Relaxed structures from a DFT study of the 180° domain wall on (10-10) in wurtzite Al0.926Mg0.037Ti0.037N

They can include metastable forms and reference structures, such as a clean host or a free molecule. Learned potentials proposed many of the starting structures, and made any amorphous part.

The alloy with the wall at one place (100 Al, 4 Mg, 108 N and 4 Ti atoms), relaxed in r2SCAN+rVV10:
216
Lattice="9.9639 0 0 0 9.3637 0 0.0163 1.5518 24.3864" pbc="T T T"
N 2.741 2.264 0.95
N 7.705 5.369 0.941
N 7.579 8.497 0.914
Al 9.626 2.249 0.967
Al 4.662 2.256 0.957
N 7.703 2.256 0.952
N 2.738 5.366 0.983
Al 4.684 5.367 0.968
Al 9.629 5.378 0.973
N 2.729 8.494 0.962
Al 4.694 8.5 0.96
Mg 9.689 8.494 0.955
Al 2.139 0.701 1.802
N 5.223 0.719 1.824
Al 7.125 0.681 1.805
N 0.247 3.813 1.83
Al 2.118 3.792 1.809
N 5.242 3.815 1.829
Al 7.142 3.811 1.815
N 5.221 6.909 1.815
Al 7.128 6.947 1.805
N 0.301 0.807 1.9
N 0.301 6.821 1.899
Al 2.138 6.95 1.862
N 2.76 0.665 3.629
Al 4.691 0.67 3.62
N 7.727 0.706 3.623
Al 9.615 0.682 3.618
N 2.752 3.841 3.614
Al 4.682 3.828 3.633
N 7.72 3.81 3.628
Al 9.614 3.836 3.628
N 2.756 6.935 3.648
Al 4.66 6.942 3.626
N 7.73 6.92 3.616
Al 9.622 6.916 3.63
N 5.284 8.49 4.401
Ti 2.196 2.245 4.54
Al 7.135 2.248 4.525
N 5.209 2.257 4.532
Al 2.147 5.407 4.547
N 5.235 5.372 4.531
Al 7.141 5.382 4.527
N 0.232 8.493 4.52
Al 7.142 8.489 4.509
N 0.267 2.263 4.559
N 0.256 5.36 4.555
Al 2.133 8.466 4.556
N 7.728 2.26 6.321
N 2.742 5.37 6.333
Al 4.658 5.378 6.345
N 7.733 5.365 6.323
Al 9.62 5.37 6.342
N 2.616 8.494 6.339
Mg 4.671 8.49 6.329
N 7.72 8.493 6.329
Al 9.631 8.489 6.332
N 2.75 2.253 6.377
Al 4.691 2.251 6.363
Al 9.612 2.258 6.37
N 0.234 0.703 7.246
Al 7.133 0.694 7.232
N 0.258 3.813 7.246
N 5.231 3.816 7.231
Al 7.129 3.819 7.218
N 0.237 6.92 7.242
Al 2.144 6.939 7.227
Al 7.131 6.923 7.233
Al 2.135 0.655 7.25
N 5.277 0.792 7.3
Al 2.151 3.843 7.251
N 5.277 6.826 7.297
N 2.743 0.691 9.046
Al 4.661 0.702 9.031
N 7.734 0.69 9.04
Al 9.62 0.69 9.037
N 2.75 3.819 9.035
Al 4.659 3.819 9.03
N 7.722 3.813 9.016
Al 9.62 3.819 9.033
N 2.744 6.925 9.033
Al 4.66 6.915 9.026
N 7.736 6.933 9.04
Al 9.625 6.926 9.03
N 0.256 2.256 9.931
Al 2.15 2.262 9.893
N 5.231 2.264 9.946
Al 7.132 2.255 9.908
N 0.259 5.369 9.933
Al 2.158 5.376 9.931
Al 7.13 5.372 9.916
N 0.26 8.493 9.93
Al 2.155 8.479 9.895
N 5.235 8.492 9.931
Al 7.139 8.492 9.919
N 5.231 5.363 9.954
N 2.755 2.289 11.712
Al 4.689 2.271 11.728
N 7.721 2.262 11.703
Al 9.611 2.278 11.713
N 2.75 5.368 11.732
Al 4.658 5.372 11.74
N 7.728 5.362 11.702
Al 9.621 5.374 11.724
N 2.763 8.46 11.714
Al 4.697 8.477 11.725
N 7.722 8.497 11.729
Al 9.616 8.467 11.715
N 0.251 3.811 12.629
Al 2.142 3.843 12.638
N 5.241 3.813 12.636
Al 7.145 3.821 12.62
N 0.269 6.932 12.612
Al 2.152 6.9 12.635
N 5.236 6.93 12.635
Al 7.145 6.91 12.624
N 0.278 10.057 12.611
Ti 2.198 10.056 12.617
N 5.209 10.059 12.627
Al 7.141 10.071 12.615
N 2.756 3.811 14.421
Al 4.65 3.82 14.434
N 7.733 3.814 14.42
Al 9.616 3.815 14.442
N 7.779 6.819 14.353
N 2.743 6.92 14.422
Al 9.623 6.91 14.423
N 7.773 10.171 14.352
Al 4.65 6.938 14.456
Al 4.675 10.046 14.454
N 2.745 10.067 14.453
Al 9.616 10.072 14.456
N 0.264 2.261 15.31
Al 2.171 2.282 15.322
N 5.21 2.256 15.303
Al 7.134 2.268 15.256
N 0.262 5.361 15.296
Al 2.173 5.367 15.309
N 5.229 5.361 15.289
Al 7.153 5.371 15.285
N 0.243 8.494 15.291
Al 2.191 8.468 15.326
N 5.112 8.503 15.324
Mg 7.204 8.485 15.27
Al 0.352 2.269 17.193
N 2.274 2.251 17.195
Al 5.286 2.262 17.185
N 7.231 2.286 17.16
Al 0.34 5.365 17.181
N 2.251 5.356 17.188
Al 5.316 5.384 17.177
N 7.249 5.374 17.18
Al 0.34 8.471 17.181
N 2.244 8.502 17.2
Al 5.278 8.474 17.171
N 7.212 8.476 17.311
N 4.689 6.923 17.942
Al 2.849 6.922 18.045
N 9.736 6.921 18.047
Al 2.855 3.817 18.062
N 4.745 3.814 18.064
Al 7.824 3.842 18.067
N 9.713 3.81 18.059
Al 7.84 6.897 18.103
Al 2.852 10.052 18.062
N 4.755 10.062 18.073
Ti 7.777 10.053 18.084
N 9.722 10.053 18.063
Al 0.358 3.808 19.864
N 2.248 3.796 19.853
Al 5.332 3.806 19.885
N 7.243 3.803 19.867
Al 0.344 6.917 19.867
N 2.261 6.924 19.87
Mg 5.324 6.925 19.868
N 7.369 6.909 19.891
Al 0.361 10.055 19.9
N 2.247 10.063 19.857
Al 5.3 10.054 19.905
N 7.232 10.054 19.936
N 9.729 2.261 20.747
Al 2.863 5.346 20.734
Al 2.856 8.503 20.736
N 9.748 8.485 20.749
Al 2.853 2.252 20.761
N 4.747 2.252 20.772
Al 7.836 2.274 20.797
N 4.708 5.259 20.833
N 9.751 5.349 20.775
Al 7.839 5.365 20.772
Al 7.842 8.448 20.788
N 4.702 8.59 20.834
Al 0.347 2.242 22.565
N 2.251 2.25 22.566
Al 5.339 2.246 22.582
N 7.224 2.257 22.575
Al 0.327 5.343 22.577
N 2.237 5.324 22.563
Al 5.344 5.328 22.56
N 7.241 5.365 22.586
Al 0.32 8.511 22.558
N 2.237 8.526 22.561
Al 5.338 8.526 22.568
N 7.228 8.471 22.582
N 9.703 10.056 23.323
N 4.726 6.921 23.443
Al 7.831 6.925 23.45
Al 2.855 3.776 23.452
N 4.766 3.799 23.471
Al 7.813 3.799 23.46
N 9.738 3.8 23.456
Ti 2.781 6.927 23.457
N 9.785 6.925 23.455
Al 2.842 10.079 23.463
N 4.75 10.061 23.466
Al 7.822 10.051 23.455
